Relaxed structures: P41212 MgAs4(100) on I-42d CuInS2(110)

2 cells of MgAs4(100) on 4 of CuInS2(110), with [010] along [001]; the film is strained by +2.8% and −1.9% in the plane and −0.5% along its normal. The learned potential PET-MAD placed the film on the substrate, for up to three pairs of terminations. DFT then relaxed up to 6 Å on each side of the interface, with the rest of the substrate held and the rest of the film rigid, and the same atoms of each slab alone.

The strained slab of P41212 MgAs4(100) alone (144 As and 36 Mg atoms), relaxed in r2SCAN+rVV10:
180
Lattice="-9.0945 6.3681 0 -8.9181 -12.7362 0 0 0 40.32" pbc="T T F"
As -6.47 -7.547 7.376
As -11.018 -4.363 7.376
Mg -8.932 -8.327 7.517
Mg -13.48 -5.143 7.517
As -9.47 -10.874 7.959
As -14.017 -7.689 7.96
As -10.607 -6.477 8.416
As -15.154 -3.293 8.416
As -2.788 1.947 8.988
As -7.336 5.131 8.988
Mg -6.554 -5.902 9.456
Mg -11.102 -2.718 9.456
As -8.019 -10.326 9.809
As -12.566 -7.141 9.809
As -9.023 -6.39 10.268
As -13.57 -3.206 10.269
As -6.296 -3.412 10.562
As -10.843 -0.228 10.563
As -2.485 0.2 10.674
As -7.032 3.384 10.674
As -11.774 -9.212 10.853
As -16.321 -6.029 10.853
As -9.75 -4.324 11.22
As -14.297 -1.14 11.22
As -4.69 -0.084 11.199
As -9.237 3.1 11.199
As -4.091 -3.567 11.629
As -8.638 -0.383 11.629
Mg -9.283 -8.599 11.781
Mg -13.83 -5.415 11.781
Mg -4.839 2.585 12.397
Mg -9.387 5.77 12.397
As -7.698 -3.938 12.49
As -12.245 -0.754 12.491
As -6.855 -7.923 12.925
As -11.402 -4.74 12.925
As -4.46 -1.638 13.101
As -9.008 1.546 13.101
As -9.46 -10.806 13.319
As -14.007 -7.622 13.319
As -4.037 -5.101 13.536
As -8.585 -1.917 13.536
As -10.53 -6.823 13.773
As -15.077 -3.639 13.773
As -2.215 -1.654 14.001
As -6.762 1.53 14.001
As -11.637 -10.775 14.383
As -16.185 -7.591 14.383
Mg -6.522 -5.771 14.488
Mg -11.07 -2.587 14.488
Mg -6.559 -0.978 15.071
Mg -11.107 2.206 15.071
As -7.967 -10.377 15.191
As -12.514 -7.193 15.191
As -8.938 -6.424 15.564
As -13.485 -3.24 15.564
As -2.387 -0.03 15.799
As -6.935 3.154 15.799
As -6.312 -3.532 16.003
As -10.859 -0.348 16.003
As -11.72 -9.229 16.254
As -16.267 -6.045 16.254
As -9.772 -4.351 16.458
As -14.32 -1.167 16.458
As -4.63 0.035 16.687
As -9.177 3.219 16.687
As -4.125 -3.58 17.061
As -8.672 -0.396 17.061
Mg -9.234 -8.589 17.173
Mg -13.781 -5.405 17.173
Mg -4.833 2.543 17.763
Mg -9.38 5.727 17.763
As -7.789 -3.978 17.879
As -12.336 -0.794 17.879
As -6.818 -7.936 18.248
As -11.365 -4.752 18.248
As -4.457 -1.593 18.482
As -9.005 1.591 18.482
As -9.45 -10.822 18.695
As -13.997 -7.637 18.695
As -4.043 -5.126 18.934
As -8.591 -1.942 18.934
As -10.53 -6.823 19.147
As -15.077 -3.639 19.147
As -2.215 -1.654 19.376
As -6.762 1.53 19.376
As -11.637 -10.775 19.757
As -16.185 -7.591 19.757
Mg -6.522 -5.771 19.863
Mg -11.07 -2.587 19.863
Mg -6.559 -0.978 20.446
Mg -11.107 2.206 20.446
As -7.967 -10.377 20.566
As -12.514 -7.193 20.566
As -8.938 -6.424 20.939
As -13.485 -3.24 20.939
As -2.387 -0.03 21.173
As -6.935 3.154 21.173
As -6.312 -3.532 21.378
As -10.859 -0.348 21.378
As -11.72 -9.229 21.629
As -16.267 -6.045 21.629
As -9.772 -4.351 21.833
As -14.32 -1.167 21.833
As -4.63 0.035 22.062
As -9.177 3.219 22.062
As -4.125 -3.58 22.435
As -8.672 -0.396 22.435
Mg -9.234 -8.589 22.547
Mg -13.781 -5.405 22.547
Mg -4.833 2.543 23.138
Mg -9.38 5.727 23.138
As -7.789 -3.978 23.254
As -12.336 -0.794 23.254
As -6.818 -7.936 23.623
As -11.365 -4.752 23.623
As -4.457 -1.593 23.857
As -9.005 1.591 23.857
As -9.45 -10.822 24.07
As -13.997 -7.637 24.07
As -4.043 -5.126 24.308
As -8.591 -1.942 24.308
As -10.53 -6.823 24.522
As -15.077 -3.639 24.522
As -2.215 -1.654 24.75
As -6.762 1.53 24.75
As -11.637 -10.775 25.132
As -16.185 -7.591 25.132
Mg -6.522 -5.771 25.237
Mg -11.07 -2.587 25.237
Mg -6.559 -0.978 25.82
Mg -11.107 2.206 25.82
As -7.967 -10.377 25.94
As -12.514 -7.193 25.94
As -8.938 -6.424 26.313
As -13.485 -3.24 26.313
As -2.387 -0.03 26.548
As -6.935 3.154 26.548
As -6.312 -3.532 26.752
As -10.859 -0.348 26.752
As -11.73 -9.223 26.99
As -16.277 -6.039 26.99
As -9.779 -4.343 27.201
As -14.326 -1.159 27.201
As -4.638 0.079 27.381
As -9.185 3.264 27.381
As -4.103 -3.674 27.771
As -8.65 -0.49 27.771
Mg -9.307 -8.561 27.962
Mg -13.855 -5.377 27.962
Mg -4.81 2.602 28.539
Mg -9.357 5.786 28.539
As -7.786 -4.02 28.646
As -12.334 -0.836 28.646
As -6.8 -8.014 28.962
As -11.347 -4.83 28.962
As -4.418 -1.635 29.065
As -8.965 1.549 29.065
As -9.468 -10.79 29.477
As -14.015 -7.606 29.477
As -4.078 -5.171 29.689
As -8.625 -1.987 29.689
As -10.548 -6.835 29.789
As -15.095 -3.651 29.789
As -2.246 -1.611 30.041
As -6.793 1.573 30.041
As -11.675 -10.75 30.471
As -16.223 -7.566 30.471
Mg -6.396 -0.92 30.756
Mg -10.943 2.264 30.756
As -7.879 -10.347 31.29
As -12.426 -7.163 31.29
As -2.745 -0.08 31.865
As -7.293 3.104 31.865
As -11.68 -9.222 32.361
As -16.228 -6.038 32.361
Mg -4.974 2.148 32.74
Mg -9.521 5.332 32.74
As -4.887 -0.43 32.862
As -9.434 2.754 32.862
